Relaxed structures from a DFT study of H2O adsorbed on Al-terminated θ-CuAl2(001)

They can include metastable forms and reference structures, such as a clean host or a free molecule. Learned potentials proposed many of the starting structures, and made any amorphous part.

A slab (Al64Cu24H2O), relaxed in rev-vdW-DF2 with the first 48 atoms held:
91
Lattice="12.0884 0 0 0 12.0884 0 0 0 22.5" pbc="T T F"
Al 3.979 0.957 6
Al 10.023 0.957 6
Al 0.957 2.065 6
Al 7.001 2.065 6
Al 5.088 3.979 6
Al 11.132 3.979 6
Al 2.065 5.088 6
Al 8.11 5.088 6
Al 3.979 7.001 6
Al 10.023 7.001 6
Al 0.957 8.11 6
Al 7.001 8.11 6
Al 5.088 10.023 6
Al 11.132 10.023 6
Al 2.065 11.132 6
Al 8.11 11.132 6
Cu 0 0 7.218
Cu 6.044 0 7.218
Cu 3.022 3.022 7.218
Cu 9.066 3.022 7.218
Cu 0 6.044 7.218
Cu 6.044 6.044 7.218
Cu 3.022 9.066 7.218
Cu 9.066 9.066 7.218
Al 2.065 0.957 8.435
Al 8.11 0.957 8.435
Al 5.088 2.065 8.435
Al 11.132 2.065 8.435
Al 0.957 3.979 8.435
Al 7.001 3.979 8.435
Al 3.979 5.088 8.435
Al 10.023 5.088 8.435
Al 2.065 7.001 8.435
Al 8.11 7.001 8.435
Al 5.088 8.11 8.435
Al 11.132 8.11 8.435
Al 0.957 10.023 8.435
Al 7.001 10.023 8.435
Al 3.979 11.132 8.435
Al 10.023 11.132 8.435
Cu 0 0 9.653
Cu 6.044 0 9.653
Cu 3.022 3.022 9.653
Cu 9.066 3.022 9.653
Cu 0 6.044 9.653
Cu 6.044 6.044 9.653
Cu 3.022 9.066 9.653
Cu 9.066 9.066 9.653
Al 3.961 0.964 10.826
Al 10.021 0.955 10.828
Al 0.946 2.08 10.81
Al 6.994 2.078 10.817
Al 5.1 3.969 10.808
Al 11.148 3.965 10.808
Al 8.136 5.1 10.813
Al 3.965 6.987 10.813
Al 10.029 6.986 10.824
Al 0.948 8.121 10.811
Al 6.997 8.125 10.82
Al 5.101 10.02 10.822
Al 11.144 10.014 10.816
Al 8.125 11.148 10.814
Al 2.076 11.157 10.816
Al 2.064 5.083 10.871
Cu 6.036 0.012 12.127
Cu 9.07 3.018 12.121
Cu 3.006 3.054 12.138
Cu 0.03 6.032 12.14
Cu 6.076 6.06 12.114
Cu 3.036 9.095 12.119
Cu 9.075 9.063 12.124
Cu 12.083 12.087 12.117
Al 8.138 0.925 13.104
Al 2.044 0.981 13.135
Al 5.112 2.116 13.104
Al 11.199 2.122 13.088
Al 6.981 3.959 13.1
Al 4.011 5.149 13.09
Al 10.036 5.084 13.121
Al 8.186 6.949 13.094
Al 2.128 7.021 13.091
Al 11.173 8.135 13.105
Al 5.134 8.154 13.097
Al 0.932 9.998 13.099
Al 6.986 10.009 13.108
Al 3.915 11.215 13.091
Al 9.992 11.159 13.105
Al 0.936 3.98 13.245
H 2.139 5.077 15.12
O 1.405 4.402 15.179
H 1.772 3.619 15.639
